Relaxed crystal structures

Lu8Te (P-62m), relaxed in r2SCAN:
{"group": "P-62m", "cell": {"a": 8.948, "c": 3.687}, "sites": [["Lu", "2c", "1/3", "2/3", 0], ["Lu", "3f", 0.2772, 0, 0], ["Lu", "3g", 0.6121, 0, 0.5], ["Te", "1b", 0, 0, 0.5]]}

Ti6BeAs2 (P-62m), relaxed in r2SCAN:
{"group": "P-62m", "cell": {"a": 6.791, "c": 3.46}, "sites": [["As", "2c", "1/3", "2/3", 0], ["Ti", "3f", 0.2405, 0, 0], ["Ti", "3g", 0.5953, 0, 0.5], ["Be", "1b", 0, 0, 0.5]]}

NbRhB (P-62m), relaxed in r2SCAN:
{"group": "P-62m", "cell": {"a": 6.074, "c": 3.469}, "sites": [["B", "2c", "1/3", "2/3", 0], ["Rh", "3f", 0.2476, 0, 0], ["Nb", "3g", 0.5847, 0, 0.5], ["B", "1b", 0, 0, 0.5]]}

V6Ge2B (P-62m), relaxed in r2SCAN:
{"group": "P-62m", "cell": {"a": 6.589, "c": 3.051}, "sites": [["Ge", "2c", "1/3", "2/3", 0], ["V", "3f", 0.2395, 0, 0], ["V", "3g", 0.6408, 0, 0.5], ["B", "1b", 0, 0, 0.5]]}
